Relaxed point defects in AgMg2GaS4 (Pmn21)

Each is one defect in a periodic cell, named by the atoms that it adds and removes. Nearby atoms may have rearranged, and its site needn't be the most stable one. Unless it was free, the lattice is the bulk crystal's, which may come from another functional.

One S vacancy (Ag8Ga8Mg16S31, charge +2), relaxed in r2SCAN:
63
Lattice="8.083 6.7664 -6.4902 8.083 -6.7664 -6.4902 -8.083 6.7664 -6.4902" pbc="T T T"
S 8.133 5.487 -17.184
Mg 10.121 4.53 -16.181
Mg 6.08 4.564 -16.219
Mg 1.883 2.223 -14.114
S 12.102 1.296 -13.999
S 4.03 8.062 -13.974
S 4.049 1.23 -13.932
S 6.23 4.52 -13.774
S 9.971 4.518 -13.758
S 1.903 4.602 -13.848
S 1.865 11.291 -13.778
S 8.097 0.946 -13.707
Mg 6.089 2.194 -13.059
Mg 10.082 2.201 -12.985
Ga 8.098 5.539 -12.969
Ag 4.089 5.689 -13.008
Mg 2.008 8.975 -13
Ga 0.01 12.321 -12.977
S -0.005 5.353 -10.761
S 8.061 -1.235 -10.682
S 8.074 5.44 -10.696
S -2.263 2.305 -10.566
S 5.846 2.313 -10.579
S 12.193 -0.943 -10.451
S 10.182 2.221 -10.537
S 4.06 5.812 -10.451
S -2.107 8.994 -10.479
S 2.178 9.001 -10.549
S 4.076 -1.017 -10.437
Mg 6.094 -2.295 -9.763
Mg 10.159 -2.053 -9.807
Ga 12.067 1.223 -9.756
Ag 0.055 7.731 -9.772
Ga 4.086 8.004 -9.789
Ag 7.99 1.148 -9.702
Mg 10.113 4.536 -9.736
Mg -2.054 4.58 -9.715
Mg 6.038 4.614 -9.663
Ga -3.947 7.922 -9.719
Ag -0.545 0.855 -9.565
Ga 4.571 0.903 -9.494
Mg 1.961 5.363 -9.433
S 4.073 1.293 -7.386
S 6.214 -2.244 -7.328
S -1.857 4.513 -7.285
S 0.032 0.961 -7.156
S 8.077 0.977 -7.167
S 1.87 4.506 -7.201
S 6.215 4.508 -7.242
S 8.002 -5.801 -7.146
Ga 8.086 -1.214 -6.552
Mg 6.024 -4.541 -6.506
Ag 4.06 -1.148 -6.464
Mg -2.006 2.188 -6.549
Ag -4.042 5.592 -6.53
Ga -0.024 5.564 -6.454
Ag 4.068 5.714 -6.499
Mg 1.981 2.193 -6.41
Mg 6.132 2.221 -6.413
S -2.128 2.211 -4.102
S 4.033 -0.986 -3.934
S 2.192 2.266 -3.9
Ag -0.032 1.012 -3.229

One S vacancy (Ag8Ga8Mg16S31, charge -2), loosely relaxed in r2SCAN:
63
Lattice="8.083 6.7664 -6.4902 8.083 -6.7664 -6.4902 -8.083 6.7664 -6.4902" pbc="T T T"
S 8.084 5.503 -17.198
Mg 6.068 4.51 -16.243
Mg 10.104 4.517 -16.244
Ga 4.133 8.06 -16.247
S 4.039 1.275 -13.951
S 12.123 1.255 -13.958
S 4.049 8.089 -13.963
S 1.967 4.531 -13.902
S 6.211 4.525 -13.78
S 9.948 4.523 -13.783
S 1.857 11.266 -13.786
S 8.083 1.028 -13.622
Mg 6.07 2.203 -12.972
Mg 10.1 2.201 -12.98
Mg 2.021 2.315 -13.019
Ga 8.082 5.552 -12.992
Ag 4.024 5.667 -12.973
Mg 1.941 8.909 -12.989
Ga -0.088 5.256 -12.614
S 8.078 -1.28 -10.709
S 8.094 5.47 -10.699
S -2.119 2.427 -10.557
S 3.933 -0.889 -10.47
S 5.893 2.243 -10.52
S 10.276 2.239 -10.525
S 2.117 2.445 -10.539
S -2.07 8.933 -10.502
S 2.092 8.944 -10.511
S 12.212 -0.911 -10.433
S 3.986 5.774 -10.403
Mg 5.963 -2.172 -9.859
Ag 0.044 6.995 -9.878
Mg 10.17 -2.168 -9.787
Ag 0.002 1.171 -9.793
Ga 3.948 1.303 -9.755
Mg -1.65 4.853 -9.795
Ga -3.992 7.96 -9.752
Ga 4.009 7.96 -9.761
Mg 6.014 4.565 -9.744
Mg 10.177 4.563 -9.749
Mg 1.723 4.862 -9.721
Ag 8.082 1.069 -9.589
S 6.016 -2.266 -7.499
S 4.031 1.327 -7.469
S -1.851 4.527 -7.295
S 6.23 4.505 -7.29
S 8.084 -5.759 -7.159
S 0.003 0.966 -7.199
S 1.872 4.521 -7.245
S 8.072 0.853 -7.068
Mg 6.052 -4.455 -6.548
Ag 4.043 -1.087 -6.466
Mg -1.997 2.22 -6.524
Mg 1.999 2.212 -6.497
Mg 6.135 2.153 -6.493
Ag -4.028 5.643 -6.523
Ga 0.004 5.609 -6.497
Ag 4.047 5.646 -6.487
Ga 8.087 5.584 -6.511
S -2.197 2.225 -4.088
S 2.211 2.238 -4.06
S 4.133 -0.993 -3.905
Ag 0.005 1.126 -3.235

One S vacancy (Ag8Ga8Mg16S31, charge +1, atomic moments summing to 0.5 μB), relaxed in r2SCAN:
63
Lattice="8.083 6.7664 -6.4902 8.083 -6.7664 -6.4902 -8.083 6.7664 -6.4902" pbc="T T T"
S 8.123 5.453 -17.205
Mg 6.087 4.523 -16.232
Mg 10.145 4.53 -16.217
Mg 1.918 2.199 -14.122
S 12.114 1.291 -13.974
S 4.053 8.064 -13.962
S 4.089 1.22 -13.944
S 6.239 4.514 -13.785
S 9.962 4.508 -13.774
S 1.922 4.585 -13.833
S 1.882 11.284 -13.793
S 8.079 0.968 -13.685
Mg 6.08 2.214 -12.95
Mg 10.081 2.198 -12.989
Ga 8.104 5.544 -12.979
Ag 4.106 5.685 -12.997
Mg 2.017 8.971 -12.993
S 8.071 -1.252 -10.681
S 0.027 5.344 -10.745
S 8.099 5.46 -10.7
S -2.202 2.278 -10.552
S 5.87 2.236 -10.519
S 10.237 2.223 -10.542
S -2.096 8.974 -10.539
S 2.175 8.975 -10.541
S 4.012 -0.958 -10.388
S 12.203 -0.956 -10.443
S 4.104 5.814 -10.439
Mg 10.16 -2.062 -9.794
Ga 4.087 8.009 -9.766
Mg 6.023 -2.15 -9.738
Ag 8.045 1.157 -9.719
Ga 12.113 1.215 -9.749
Ga 3.901 1.273 -9.73
Mg 6.075 4.523 -9.721
Mg 10.136 4.539 -9.747
Mg -2.037 4.569 -9.714
Ag 0.051 7.713 -9.745
Ga -3.917 7.914 -9.729
Ag -0.429 0.839 -9.563
Mg 2.034 5.114 -9.5
S 4.019 1.298 -7.396
S 6.228 -2.243 -7.302
S -1.863 4.529 -7.281
S 6.227 4.497 -7.279
S 8.099 0.968 -7.165
S 1.868 4.508 -7.191
S 8.025 -5.807 -7.135
S 0.032 0.981 -7.126
Mg 6.046 -4.54 -6.503
Ga 8.103 -1.215 -6.544
Ag 4.051 -1.103 -6.516
Mg -1.999 2.216 -6.508
Mg 6.084 2.178 -6.503
Ga 8.099 5.533 -6.509
Ga -0.025 5.582 -6.453
Ag 4.09 5.689 -6.504
Mg 2.024 2.185 -6.374
Ag -4.045 5.608 -6.42
S -2.157 2.299 -4.062
S 4.055 -0.998 -3.956
S 2.193 2.253 -3.85
Ag -0.122 1.022 -3.212

One S vacancy (Ag8Ga8Mg16S31, charge -1, atomic moments summing to 0.5 μB), loosely relaxed in r2SCAN:
63
Lattice="8.083 6.7664 -6.4902 8.083 -6.7664 -6.4902 -8.083 6.7664 -6.4902" pbc="T T T"
S 8.083 5.481 -17.207
Mg 6.079 4.473 -16.25
Mg 10.086 4.469 -16.253
Ga 4.105 8.014 -16.238
S 4.025 1.311 -13.96
S 12.139 1.308 -13.962
S 4.048 8.078 -13.953
S 8.083 0.939 -13.807
S 6.219 4.509 -13.787
S 9.945 4.507 -13.79
S 1.887 11.332 -13.786
S 1.836 4.589 -13.741
Mg 6.105 2.166 -13.033
Mg 10.06 2.166 -13.034
Mg 2.005 2.292 -12.993
Ga 8.083 5.552 -12.993
Ag 4.034 5.65 -12.988
Mg 1.991 9.002 -12.997
Ga -0.012 5.755 -12.689
S 8.082 -1.28 -10.711
S 8.085 5.476 -10.701
S 5.867 2.243 -10.579
S 10.3 2.245 -10.58
S -2.12 2.352 -10.528
S 2.121 2.352 -10.524
S -2.051 8.879 -10.519
S 2.049 8.872 -10.523
S 3.985 -0.966 -10.39
S 12.178 -0.964 -10.387
S 3.992 5.765 -10.403
Ag 0.011 6.794 -10.21
Ag 8.084 1.138 -9.808
Mg 6.022 4.55 -9.753
Mg 10.149 4.552 -9.753
Ga -4.003 7.955 -9.759
Ga 4.003 7.952 -9.76
Mg 6.037 -2.156 -9.684
Mg 10.125 -2.153 -9.677
Ag 0 1.11 -9.732
Ga 3.979 1.245 -9.747
Mg -1.818 4.715 -9.723
Mg 1.832 4.71 -9.707
S 4.036 1.311 -7.461
S 6.235 -2.183 -7.26
S 8.081 1.108 -7.284
S -1.878 4.515 -7.257
S 6.199 4.565 -7.296
S 8.084 -5.754 -7.164
S 0.001 0.975 -7.158
S 1.883 4.514 -7.246
Mg 6.077 -4.478 -6.506
Ag 4.044 -1.116 -6.496
Mg -2.007 2.21 -6.473
Mg 2.009 2.208 -6.469
Mg 6.091 2.238 -6.503
Ga 0.001 5.574 -6.504
Ga 8.084 5.592 -6.516
Ag -4.018 5.703 -6.457
Ag 4.026 5.703 -6.452
S -2.211 2.272 -4.025
S 2.209 2.275 -4.021
S 4.097 -1 -3.912
Ag -0.001 1.127 -3.247

One Mg vacancy (Ag8Ga8Mg15S32, charge -2), relaxed in r2SCAN:
63
Lattice="8.083 6.7664 -6.4902 8.083 -6.7664 -6.4902 -8.083 6.7664 -6.4902" pbc="T T T"
S 8.055 5.449 -17.207
Mg 10.117 4.584 -16.27
Mg 6.034 4.548 -16.225
S 3.947 1.379 -13.959
S 4.051 8.067 -13.959
S 12.144 1.32 -13.947
S 1.852 4.459 -13.753
S 6.204 4.53 -13.773
S 9.946 4.526 -13.805
S 1.857 11.28 -13.771
S 8.074 0.993 -13.639
Mg 5.979 2.175 -13.019
Mg 10.092 2.218 -12.993
Ga 0.069 5.538 -13.026
Ag 3.945 5.631 -13.01
Ga 8.075 5.565 -12.996
Mg 2.001 8.975 -12.994
S 8.103 -1.31 -10.715
S 0.001 5.497 -10.713
S 8.091 5.475 -10.714
S 2.206 2.232 -10.594
S -2.159 2.224 -10.541
S 5.919 2.23 -10.546
S 10.26 2.249 -10.541
S -2.171 9.01 -10.545
S 2.185 9.012 -10.536
S 4.059 -0.984 -10.415
S 12.101 -0.991 -10.417
S 4.046 5.795 -10.42
Ag 0.107 1.117 -9.781
Ga 3.989 1.234 -9.759
Ga 12.134 1.195 -9.755
Mg 2.033 4.481 -9.812
Mg 6.047 4.542 -9.76
Mg -2.02 4.55 -9.759
Mg 6.056 -2.205 -9.732
Ag 8.073 1.084 -9.724
Mg 10.127 4.571 -9.717
Ag -0.007 7.869 -9.717
Ga -4.039 7.971 -9.669
Ga 4.057 7.967 -9.741
Mg 10.107 -2.268 -9.65
S 4.061 1.265 -7.455
S 6.221 -2.247 -7.29
S -1.875 4.538 -7.294
S 1.87 4.535 -7.329
S 6.203 4.508 -7.312
S -0.002 0.98 -7.186
S 8.079 0.991 -7.164
S 8.162 -5.776 -7.131
Mg 6.182 -4.595 -6.524
Ag 4.055 -1.12 -6.475
Mg -1.997 2.22 -6.503
Mg 2.026 2.211 -6.53
Mg 6.075 2.209 -6.493
Ga 0.009 5.563 -6.509
Ga 8.061 5.636 -6.533
Ag 4.046 5.676 -6.497
Ag -4.07 5.812 -6.519
S -2.156 2.239 -4.052
S 2.189 2.23 -4.099
S 4.05 -0.988 -3.92
Ag 0.029 1.09 -3.138

One Ga vacancy (Ag8Ga7Mg16S32, charge -3), relaxed in r2SCAN:
63
Lattice="8.083 6.7664 -6.4902 8.083 -6.7664 -6.4902 -8.083 6.7664 -6.4902" pbc="T T T"
S 8.083 5.456 -17.199
Mg 6.023 4.56 -16.24
Mg 10.144 4.56 -16.237
S 4.049 1.25 -13.961
S 12.112 1.246 -13.961
S 4.035 8.077 -13.953
S 1.886 4.507 -13.812
S 6.217 4.543 -13.787
S 9.95 4.544 -13.785
S 1.882 11.313 -13.78
S 8.082 0.997 -13.648
Mg 6.061 2.215 -13.012
Mg 10.103 2.215 -13.011
Mg 2.027 2.325 -13.036
Ag 3.938 5.598 -13.018
Ga 8.083 5.563 -12.996
Mg 1.908 8.937 -13.023
S 8.081 -1.281 -10.716
S -0.002 5.451 -10.73
S 8.082 5.468 -10.706
S 5.901 2.253 -10.568
S 10.263 2.251 -10.567
S -2.182 2.241 -10.542
S 2.179 2.242 -10.542
S -2.186 9.027 -10.534
S 2.185 9.028 -10.536
S 4.051 -0.968 -10.426
S 12.114 -0.97 -10.425
S 4.046 5.783 -10.417
Ag -0.001 1.111 -9.763
Mg -1.935 4.608 -9.787
Mg 1.934 4.609 -9.787
Ag 0.003 7.71 -9.764
Ga 4.042 7.964 -9.758
Ga 4.035 1.214 -9.743
Ga 12.129 1.213 -9.741
Mg 6.032 4.552 -9.735
Mg 10.132 4.55 -9.735
Mg 6.059 -2.213 -9.638
Mg 10.104 -2.212 -9.639
Ag 8.078 1.116 -9.585
S 4.046 1.316 -7.465
S 6.188 -2.262 -7.322
S -1.868 4.519 -7.298
S 1.865 4.519 -7.298
S 6.201 4.546 -7.29
S -0.001 0.984 -7.175
S 8.081 -5.775 -7.14
S 8.082 1.01 -7.139
Mg 6.05 -4.444 -6.545
Ag 4.148 -1.152 -6.521
Mg -2.023 2.219 -6.509
Mg 2.02 2.219 -6.509
Mg 6.174 2.172 -6.531
Ga -0.001 5.564 -6.488
Ag 4.019 5.648 -6.477
Ga 8.083 5.579 -6.516
Ag -4.02 5.651 -6.478
S -2.168 2.236 -4.071
S 2.167 2.237 -4.071
S 4.035 -0.984 -3.925
Ga 4.039 1.198 -3.267
Ag 0 1.107 -3.203

One Ga vacancy (Ag8Ga7Mg16S32, charge -2, atomic moments summing to 0.7 μB), relaxed in r2SCAN:
63
Lattice="8.083 6.7664 -6.4902 8.083 -6.7664 -6.4902 -8.083 6.7664 -6.4902" pbc="T T T"
S 8.082 5.466 -17.19
Mg 6.028 4.558 -16.236
Mg 10.136 4.558 -16.236
Ga 4.047 7.98 -16.227
S 4.031 1.273 -13.954
S 12.132 1.273 -13.955
S 4.034 8.064 -13.945
S 1.871 4.509 -13.828
S 6.204 4.54 -13.774
S 9.96 4.541 -13.774
S 1.88 11.301 -13.77
S 8.082 0.999 -13.66
Mg 6.061 2.206 -13
Mg 10.103 2.206 -13
Mg 2 2.299 -13.01
Ag 3.938 5.596 -13.014
Ga 8.082 5.569 -12.981
Mg 1.934 8.937 -12.993
S 0 5.453 -10.797
S 8.081 -1.278 -10.727
S 8.082 5.467 -10.696
S 5.908 2.244 -10.55
S 10.255 2.243 -10.55
S -2.184 2.257 -10.535
S 2.182 2.257 -10.534
S -2.178 9.017 -10.521
S 2.176 9.017 -10.521
S 4.046 -0.969 -10.422
S 12.117 -0.969 -10.421
S 4.044 5.787 -10.418
Ag -0.001 1.121 -9.763
Mg -1.931 4.627 -9.789
Mg 1.93 4.626 -9.787
Ag 0.001 7.681 -9.765
Ga 4.046 7.968 -9.754
Mg 6.061 -2.212 -9.691
Mg 10.101 -2.211 -9.689
Ga 4.034 1.214 -9.736
Mg 6.032 4.551 -9.728
Mg 10.133 4.551 -9.727
Ag 8.081 1.092 -9.621
S 4.047 1.298 -7.455
S 6.209 -2.257 -7.339
S -1.868 4.532 -7.307
S 1.866 4.532 -7.306
S 6.201 4.535 -7.28
S -0.001 0.981 -7.177
S 8.081 1.026 -7.17
S 8.082 -5.786 -7.148
Mg 6.081 -4.467 -6.521
Ag 4.144 -1.168 -6.522
Mg -2.017 2.225 -6.516
Mg 2.015 2.225 -6.515
Mg 6.147 2.171 -6.503
Ga -0.001 5.572 -6.504
Ga 8.082 5.567 -6.504
Ag -4.027 5.664 -6.484
Ag 4.025 5.664 -6.483
S -2.167 2.237 -4.073
S 2.166 2.238 -4.073
S 4.037 -0.98 -3.928
Ga 4.036 1.202 -3.263
Ag 0 1.106 -3.211

One interstitial S atom (Ag8Ga8Mg16S33, charge -2), loosely relaxed in r2SCAN:
65
Lattice="8.083 6.7664 -6.4902 8.083 -6.7664 -6.4902 -8.083 6.7664 -6.4902" pbc="T T T"
S 8.1 5.491 -17.24
Mg 6.01 4.692 -16.243
Mg 10.193 4.692 -16.246
S 3.965 1.354 -13.931
S 12.235 1.351 -13.932
S 1.923 4.571 -13.864
S 3.954 7.998 -13.893
S 9.978 4.549 -13.799
S 6.225 4.55 -13.796
S 1.908 11.246 -13.786
S 8.1 1.023 -13.589
Mg 6.047 2.217 -12.992
Mg 10.154 2.217 -12.992
Ga 8.102 5.578 -13.005
Ag 4.04 5.62 -12.899
Mg 1.948 8.939 -12.932
Mg 1.85 2.287 -12.84
Ga 0.02 5.42 -12.764
S 0.015 3.326 -11.472
S 8.099 -1.371 -10.798
S 8.102 5.429 -10.734
S 4.181 -1.009 -10.466
S 12.021 -1.013 -10.463
S 6.088 2.243 -10.536
S 10.108 2.243 -10.537
S 0.019 6.202 -10.54
S -2.252 9.157 -10.51
S 2.29 9.157 -10.511
S -2.462 2.13 -10.427
S 2.489 2.132 -10.423
S 3.972 5.759 -10.356
Mg -1.73 4.508 -9.961
Mg 1.767 4.512 -9.958
Mg 6.106 -2.309 -9.779
Mg 10.094 -2.308 -9.778
Ag 0.016 1.131 -9.802
Ga 4.302 1.137 -9.682
Ga 11.892 1.134 -9.684
Mg 6.027 4.556 -9.746
Mg 10.178 4.556 -9.748
Ga -4.036 7.961 -9.721
Ga 4.072 7.956 -9.723
Ag 8.097 0.918 -9.648
Ag 0.02 8.48 -9.559
S 6.201 -2.198 -7.374
S 4.163 1.226 -7.4
S -1.832 4.521 -7.432
S 1.869 4.523 -7.431
S 6.215 4.481 -7.294
S 8.099 0.914 -7.152
S 0.018 0.989 -7.215
Mg -2.04 2.214 -6.625
Mg 2.076 2.215 -6.624
Ga 0.018 5.547 -6.593
Ga 8.104 5.537 -6.566
Ag -3.973 5.703 -6.554
Ag 4.018 5.701 -6.547
Mg 6.264 -4.484 -6.353
Ag 4.083 -1.157 -6.406
Mg 6.167 2.173 -6.442
S -2.153 2.173 -4.154
S 2.19 2.175 -4.153
S 4.15 -1.005 -3.864
Ag 0.019 1.072 -3.352
S 0.017 0.877 -0.844

One interstitial S atom (Ag8Ga8Mg16S33, charge -1, atomic moments summing to 0.7 μB), loosely relaxed in r2SCAN:
65
Lattice="8.083 6.7664 -6.4902 8.083 -6.7664 -6.4902 -8.083 6.7664 -6.4902" pbc="T T T"
S 8.101 5.501 -17.208
Mg 6.018 4.655 -16.238
Mg 10.184 4.655 -16.236
S 3.959 1.37 -13.936
S 12.243 1.37 -13.939
S 3.958 7.982 -13.896
S 6.227 4.527 -13.795
S 9.973 4.528 -13.793
S 1.881 4.589 -13.827
S 1.903 11.307 -13.779
S 8.101 0.987 -13.643
Mg 6.057 2.195 -13.003
Mg 10.146 2.195 -13.004
Ga 0.016 5.645 -12.975
Ga 8.099 5.565 -13.002
Mg 1.987 9.003 -12.955
Ag 4.057 5.607 -12.901
Mg 1.881 2.318 -12.817
S 0.017 3.378 -11.231
S 8.102 -1.382 -10.79
S 8.102 5.442 -10.726
S 0.018 6.1 -10.705
S 6.058 2.239 -10.551
S 10.144 2.239 -10.552
S 4.184 -1.057 -10.45
S -2.233 9.109 -10.519
S 2.269 9.11 -10.52
S 12.018 -1.055 -10.45
S -2.457 2.091 -10.425
S 2.493 2.091 -10.427
S 3.989 5.753 -10.36
Mg -1.824 4.495 -9.909
Mg 1.859 4.494 -9.909
Mg 6.12 -2.335 -9.765
Mg 10.083 -2.335 -9.764
Ag 8.102 0.941 -9.763
Ag 0.019 1.213 -9.832
Ga 4.312 1.082 -9.684
Ga 11.89 1.083 -9.681
Mg 6.042 4.551 -9.744
Mg 10.162 4.551 -9.744
Ga 4.082 7.947 -9.724
Ga -4.05 7.951 -9.72
Ag 0.018 8.378 -9.636
S 4.161 1.216 -7.408
S -1.842 4.514 -7.412
S 1.879 4.514 -7.413
S 6.236 -2.18 -7.338
S 6.214 4.541 -7.289
S 8.101 -5.811 -7.244
S 0.018 0.969 -7.232
S 8.1 1.06 -7.25
Mg -2.031 2.193 -6.618
Mg 2.067 2.192 -6.618
Ga 0.019 5.525 -6.584
Mg 6.131 2.237 -6.464
Ga 8.101 5.578 -6.526
Ag -3.973 5.73 -6.534
Ag 4.007 5.733 -6.535
Ag 4.062 -1.157 -6.41
Mg 6.238 -4.449 -6.326
S -2.144 2.157 -4.145
S 2.176 2.158 -4.145
S 4.13 -1.01 -3.868
Ag 0.015 1.063 -3.281

One interstitial Ag atom (Ag9Ga8Mg16S32, charge +1), loosely relaxed in r2SCAN:
65
Lattice="8.083 6.7664 -6.4902 8.083 -6.7664 -6.4902 -8.083 6.7664 -6.4902" pbc="T T T"
S 8.083 5.479 -17.192
Mg 10.109 4.544 -16.231
Mg 6.043 4.567 -16.237
S 12.127 1.265 -13.974
S 4.042 8.185 -13.993
S 4.043 1.336 -13.925
S 1.875 4.492 -13.774
S 6.208 4.49 -13.772
S 9.95 4.529 -13.787
S 1.863 11.323 -13.778
S 8.192 0.923 -13.71
Mg 1.863 2.103 -13.071
Mg 6.225 2.101 -13.071
Ag 4.039 5.893 -13.098
Mg 10.129 2.222 -12.997
Ga 8.081 5.554 -12.985
Mg 1.985 9.011 -12.995
Ag 4.046 3.494 -11.892
S 8.085 -1.288 -10.704
S 0.01 5.46 -10.713
S 8.075 5.46 -10.709
S 2.167 2.214 -10.55
S -2.177 2.275 -10.557
S 10.265 2.276 -10.557
S 2.17 9.006 -10.554
S 5.922 2.211 -10.548
S -2.166 9.01 -10.513
S 4.042 -1.013 -10.422
S 12.125 -0.961 -10.403
S 4.043 5.781 -10.402
Ga 12.127 1.229 -9.78
Ag 0.007 7.851 -9.775
Ga 4.045 7.999 -9.76
Mg 6.059 -2.221 -9.741
Mg 10.124 -2.199 -9.748
Ag -0.089 1.069 -9.716
Ga 4.043 1.128 -9.706
Ag 8.179 1.067 -9.716
Mg -2.033 4.58 -9.735
Mg 2.007 4.561 -9.682
Mg 6.079 4.558 -9.681
Mg 10.119 4.58 -9.734
S 4.043 1.26 -7.447
S 6.216 -2.237 -7.297
S 1.891 4.469 -7.256
S 6.194 4.471 -7.256
S -1.861 4.555 -7.29
S 7.98 -5.842 -7.219
S -0.006 0.965 -7.176
S 8.091 0.968 -7.176
Mg 6.042 -4.544 -6.507
Ga 8.085 -1.211 -6.498
Mg -1.982 2.244 -6.506
Mg 2.007 2.159 -6.468
Mg 6.078 2.161 -6.468
Ga 0.033 5.531 -6.492
Ga 8.053 5.532 -6.49
Ag -4.038 5.701 -6.487
Ag 4.042 5.664 -6.47
Ag 4.041 -1.123 -6.45
S -2.166 2.241 -4.065
S 2.169 2.244 -4.024
S 4.043 -0.962 -3.901
Ag -0.005 1.085 -3.284
Ga 4.043 1.215 -3.245

One interstitial Mg atom (Ag8Ga8Mg17S32, charge +2), relaxed in r2SCAN:
65
Lattice="8.083 6.7664 -6.4902 8.083 -6.7664 -6.4902 -8.083 6.7664 -6.4902" pbc="T T T"
S 8.086 5.495 -17.164
Mg 10.114 4.533 -16.229
Mg 6.038 4.587 -16.205
S 12.127 1.2 -14.014
S 4.043 8.243 -14.007
S 4.044 1.423 -13.846
S 9.931 4.52 -13.782
S 1.86 11.346 -13.765
S 8.28 0.871 -13.735
S 1.945 4.447 -13.703
S 6.138 4.45 -13.7
Mg 1.758 2.017 -13.131
Mg 6.331 2.019 -13.131
Ag 4.032 5.978 -13.114
Mg 10.171 2.217 -13.002
Ga 0.02 5.542 -12.968
Ga 8.065 5.542 -12.967
Mg 1.97 9.026 -13.011
Mg 4.046 3.524 -12.033
S 8.082 -1.272 -10.676
S 2.262 2.311 -10.663
S 5.826 2.31 -10.662
S 0.003 5.466 -10.7
S 8.082 5.467 -10.699
S -2.171 2.295 -10.564
S 10.259 2.296 -10.564
S 2.175 8.989 -10.571
S 4.043 5.689 -10.466
S -2.159 9.026 -10.473
S 4.042 -1.005 -10.423
S 12.126 -0.944 -10.377
Ag -0.055 1.112 -9.751
Ag 8.145 1.109 -9.751
Ga 12.127 1.255 -9.79
Ag 0.015 7.858 -9.789
Ga 4.044 7.969 -9.798
Mg 6.054 -2.234 -9.739
Mg 10.13 -2.179 -9.718
Ga 4.043 1.132 -9.721
Mg -2.042 4.594 -9.722
Mg 10.129 4.595 -9.723
Ga -4.04 8.021 -9.701
Mg 1.971 4.584 -9.625
Mg 6.115 4.583 -9.624
S 4.043 1.257 -7.468
S 6.236 -2.245 -7.292
S -1.858 4.58 -7.274
S 7.89 -5.896 -7.243
S -0.013 0.941 -7.2
S 8.099 0.942 -7.2
S 1.901 4.414 -7.22
S 6.185 4.416 -7.22
Mg 6 -4.549 -6.512
Mg -1.967 2.259 -6.521
Ga 0.056 5.5 -6.464
Ga 8.03 5.5 -6.462
Ag -4.041 5.717 -6.484
Ag 4.042 -1.122 -6.439
Mg 2.003 2.104 -6.435
Mg 6.083 2.106 -6.436
Ag 4.041 5.631 -6.443
S -2.171 2.223 -4.081
S 2.162 2.26 -3.983
S 4.043 -0.918 -3.872
Ag -0.012 1.092 -3.296

One interstitial Mg atom (Ag8Ga8Mg17S32, charge +1, atomic moments summing to 0.5 μB), loosely relaxed in r2SCAN:
65
Lattice="8.083 6.7664 -6.4902 8.083 -6.7664 -6.4902 -8.083 6.7664 -6.4902" pbc="T T T"
S 8.078 5.503 -17.17
Mg 10.106 4.536 -16.233
Mg 6.043 4.578 -16.195
S 12.126 1.217 -13.958
S 4.043 8.248 -13.994
S 4.044 1.386 -13.843
S 9.967 4.519 -13.788
S 1.859 11.352 -13.773
S 8.278 0.88 -13.731
S 1.931 4.437 -13.704
S 6.151 4.439 -13.702
Mg 1.769 2.015 -13.124
Mg 6.319 2.017 -13.125
Ag 4.034 5.967 -13.134
Mg 10.174 2.226 -12.985
Ga 8.08 5.532 -12.997
Mg 1.962 9.036 -12.995
Mg 4.045 3.514 -12.031
S 8.09 -1.264 -10.68
S 2.241 2.283 -10.652
S 5.846 2.282 -10.652
S 0.005 5.461 -10.713
S 8.081 5.462 -10.712
S 2.155 9.012 -10.569
S -2.167 2.291 -10.547
S 10.254 2.291 -10.546
S 4.043 5.68 -10.498
S -2.159 9.025 -10.481
S 4.043 -1.004 -10.42
S 12.126 -0.947 -10.368
Ga 12.126 1.255 -9.777
Ag 0.015 7.857 -9.79
Ga 4.044 7.965 -9.774
Mg 6.062 -2.23 -9.743
Mg 10.126 -2.188 -9.706
Ag -0.046 1.114 -9.735
Ga 4.043 1.134 -9.719
Ag 8.133 1.113 -9.734
Mg -2.037 4.596 -9.731
Mg 1.988 4.579 -9.656
Mg 6.098 4.579 -9.656
Mg 10.124 4.597 -9.731
Ga -4.039 8.006 -9.699
S 4.043 1.266 -7.464
S 6.2 -2.247 -7.297
S -1.856 4.586 -7.283
S 7.892 -5.886 -7.239
S -0.012 0.954 -7.187
S 8.098 0.955 -7.187
S 1.905 4.428 -7.241
S 6.181 4.429 -7.241
Mg 5.995 -4.54 -6.495
Ga 8.088 -1.234 -6.508
Mg -1.959 2.269 -6.505
Ga 0.058 5.502 -6.469
Ga 8.028 5.503 -6.468
Ag -4.04 5.706 -6.481
Ag 4.042 -1.127 -6.442
Mg 1.996 2.124 -6.44
Mg 6.09 2.125 -6.44
Ag 4.042 5.635 -6.441
S -2.152 2.245 -4.08
S 2.163 2.258 -3.991
S 4.043 -0.935 -3.889
Ag -0.012 1.092 -3.298
